Relaxed structures: P63/mmc MnAs(10-10) on Pm-3m SrTiO3(100)

2 cells of MnAs(10-10) on 3 of SrTiO3(100), with [1-210] along [010]; the film is strained by +4.4% and +2.9% in the plane and −4.1% along its normal. The learned potential PET-MAD placed the film on the substrate, for up to three pairs of terminations. DFT then relaxed up to 6 Å on each side of the interface, with the rest of the substrate held and the rest of the film rigid, and the same atoms of each slab alone.

The interface (16 As, 16 Mn, 45 O, 15 Sr and 15 Ti atoms), relaxed in r2SCAN+rVV10:
107
Lattice="3.902 0 0 0 11.7059 0 0 0 44.8" pbc="T T F"
O 1.948 1.948 6.822
O 1.948 5.85 6.822
O 1.948 9.752 6.822
Sr 0.004 0.002 7.031
Sr 0.004 3.904 7.031
Sr 0.004 7.806 7.031
Ti 1.952 1.952 8.723
Ti 1.952 5.854 8.723
Ti 1.952 9.756 8.723
O 3.901 1.949 8.768
O 1.95 3.9 8.768
O 3.901 5.851 8.768
O 1.95 7.802 8.768
O 3.901 9.753 8.768
O 1.95 11.704 8.768
O 1.95 1.949 10.734
O 1.95 5.851 10.734
O 1.95 9.753 10.734
Sr 0.002 0.001 10.776
Sr 0.002 3.903 10.776
Sr 0.002 7.805 10.776
O 1.951 0 12.669
O 0 1.951 12.669
Ti 1.951 1.951 12.669
O 1.951 3.902 12.669
O 0 5.853 12.669
Ti 1.951 5.853 12.669
O 1.951 7.804 12.669
O 0 9.755 12.669
Ti 1.951 9.755 12.669
Sr 0 0 14.62
O 1.951 1.951 14.62
Sr 0 3.902 14.62
O 1.951 5.853 14.62
Sr 0 7.804 14.62
O 1.951 9.755 14.62
O 1.951 0 16.571
O 0 1.951 16.571
Ti 1.951 1.951 16.571
O 1.951 3.902 16.571
O 0 5.853 16.571
Ti 1.951 5.853 16.571
O 1.951 7.804 16.571
O 0 9.755 16.571
Ti 1.951 9.755 16.571
Sr 0 0 18.522
O 1.951 1.951 18.522
Sr 0 3.902 18.522
O 1.951 5.853 18.522
Sr 0 7.804 18.522
O 1.951 9.755 18.522
Ti 1.962 1.961 20.445
O 1.949 3.889 20.404
O 3.877 9.762 20.44
O 1.934 0.029 20.489
O 3.877 1.946 20.479
Ti 1.971 5.835 20.509
O 0.032 5.86 20.458
O 1.956 7.804 20.537
Ti 1.971 9.746 20.463
Sr 0.029 3.936 22.361
O 2.073 5.668 22.427
Sr 0.034 7.77 22.413
O 1.859 9.848 22.381
Sr 3.9 11.689 22.388
O 1.858 2.103 22.467
O 1.957 7.806 24.086
O 3.8 9.774 24.213
Ti 1.952 1.785 24.323
O 3.763 2.077 24.268
O 0.202 5.637 24.256
Ti 2.021 9.77 24.29
O 1.865 0.01 24.362
Ti 2.012 6.071 24.48
O 2.544 6.207 26.272
As 1.353 3.12 26.571
As 1.241 9.279 26.833
Mn 3.022 4.764 27.54
Mn 2.988 7.621 27.608
Mn 3.257 1.879 27.735
Mn 3.199 10.543 27.867
As 1.256 0.363 28.629
As 1.018 6.192 28.794
As 3.091 3.368 29.805
As 3.077 9.02 29.87
Mn 1.125 1.821 30.826
Mn 1.117 10.585 30.844
Mn 1.109 4.74 30.874
Mn 1.099 7.637 30.889
As 3.069 0.342 31.922
As 3.069 6.195 31.922
As 1.118 3.268 32.957
As 1.118 9.121 32.957
Mn 3.069 1.805 33.992
Mn 3.069 4.731 33.992
Mn 3.069 7.658 33.992
Mn 3.069 10.585 33.992
As 1.118 0.342 35.026
As 1.118 6.195 35.026
As 3.069 3.268 36.061
As 3.069 9.121 36.061
Mn 1.118 1.805 37.096
Mn 1.118 4.731 37.096
Mn 1.118 7.658 37.096
Mn 1.118 10.585 37.096
As 3.069 0.342 38.131
As 3.069 6.195 38.131

The strained slab of P63/mmc MnAs(10-10) alone (16 As and 16 Mn atoms), relaxed in r2SCAN+rVV10:
32
Lattice="3.902 0 0 0 11.7059 0 0 0 25.6" pbc="T T F"
As 1.114 3.311 7.1
As 1.114 9.164 7.1
Mn 3.065 1.922 8.124
Mn 3.065 4.699 8.123
Mn 3.065 7.775 8.124
Mn 3.065 10.553 8.123
As 1.114 0.384 8.948
As 1.114 6.237 8.948
As 3.064 3.311 10.272
As 3.064 9.164 10.272
Mn 1.113 1.827 11.2
Mn 1.113 4.795 11.2
Mn 1.113 7.68 11.2
Mn 1.113 10.648 11.2
As 3.064 0.385 12.283
As 3.064 6.237 12.283
As 1.113 3.311 13.317
As 1.113 9.164 13.317
Mn 3.064 1.848 14.352
Mn 3.064 4.774 14.352
Mn 3.064 7.701 14.352
Mn 3.064 10.627 14.352
As 1.113 0.385 15.387
As 1.113 6.237 15.387
As 3.064 3.311 16.422
As 3.064 9.164 16.422
Mn 1.113 1.848 17.456
Mn 1.113 4.774 17.456
Mn 1.113 7.701 17.456
Mn 1.113 10.627 17.456
As 3.064 0.385 18.491
As 3.064 6.237 18.491

The interface (16 As, 16 Mn, 45 O, 15 Sr and 15 Ti atoms), relaxed in r2SCAN+rVV10:
107
Lattice="3.902 0 0 0 11.7059 0 0 0 44.8" pbc="T T F"
O 1.989 0.034 6.681
O 0.046 1.979 6.688
O 1.989 3.936 6.681
O 0.046 5.881 6.688
O 1.989 7.838 6.681
O 0.046 9.783 6.688
Ti 1.89 1.905 6.775
Ti 1.89 5.807 6.775
Ti 1.89 9.709 6.775
Sr 3.867 3.886 8.515
Sr 3.867 7.788 8.515
Sr 3.867 11.69 8.515
O 1.97 1.957 8.616
O 1.97 5.859 8.616
O 1.97 9.761 8.616
O 1.979 0.001 10.567
Ti 1.908 1.948 10.584
O 0.022 1.952 10.566
O 1.979 3.902 10.567
Ti 1.908 5.85 10.584
O 0.022 5.854 10.566
O 1.979 7.804 10.567
O 0.022 9.755 10.566
Ti 1.908 9.752 10.584
Sr 0 0 12.505
O 1.951 1.951 12.505
Sr 0 3.902 12.505
O 1.951 5.853 12.505
Sr 0 7.804 12.505
O 1.951 9.755 12.505
O 1.951 0 14.456
O 0 1.951 14.456
Ti 1.951 1.951 14.456
O 1.951 3.902 14.456
O 0 5.853 14.456
Ti 1.951 5.853 14.456
O 1.951 7.804 14.456
O 0 9.755 14.456
Ti 1.951 9.755 14.456
Sr 0 0 16.407
O 1.951 1.951 16.407
Sr 0 3.902 16.407
O 1.951 5.853 16.407
Sr 0 7.804 16.407
O 1.951 9.755 16.407
O 1.951 0 18.358
O 0 1.951 18.358
Ti 1.951 1.951 18.358
O 1.951 3.902 18.358
O 0 5.853 18.358
Ti 1.951 5.853 18.358
O 1.951 7.804 18.358
O 0 9.755 18.358
Ti 1.951 9.755 18.358
O 1.951 1.951 20.341
Sr 3.901 3.97 20.277
O 1.952 5.826 20.283
Sr 3.901 7.804 20.285
O 1.952 9.781 20.283
Sr 3.9 11.638 20.277
Ti 1.946 1.951 22.211
O 0.001 5.848 22.235
O 0.001 9.759 22.235
O 1.952 0.041 22.269
O 1.952 3.86 22.268
Ti 1.948 5.861 22.33
O 1.952 7.804 22.282
Ti 1.946 9.747 22.33
O 0.001 1.951 22.373
Sr 3.899 3.942 24.081
Sr 3.895 7.803 24.108
Sr 3.898 11.665 24.081
O 1.954 5.754 24.16
O 1.955 9.853 24.16
O 1.953 1.951 24.426
As 1.944 1.948 26.355
As 1.938 7.8 26.768
Mn 3.892 0.554 27.625
Mn 3.891 3.34 27.625
Mn 3.89 6.397 27.757
Mn 3.89 9.203 27.758
As 1.939 4.864 28.498
As 1.939 10.735 28.497
As 3.89 1.947 29.735
As 3.89 7.799 29.869
Mn 1.939 0.487 30.7
Mn 1.939 3.406 30.7
Mn 1.938 6.296 30.742
Mn 1.938 9.303 30.742
As 3.889 4.873 31.791
As 3.889 10.726 31.791
As 1.938 1.946 32.826
As 1.938 7.799 32.826
Mn 3.889 0.483 33.861
Mn 3.889 3.409 33.861
Mn 3.889 6.336 33.861
Mn 3.889 9.262 33.861
As 1.938 4.873 34.895
As 1.938 10.726 34.895
As 3.889 1.946 35.93
As 3.889 7.799 35.93
Mn 1.938 0.483 36.965
Mn 1.938 3.409 36.965
Mn 1.938 6.336 36.965
Mn 1.938 9.262 36.965
As 3.889 4.873 38
As 3.889 10.726 38
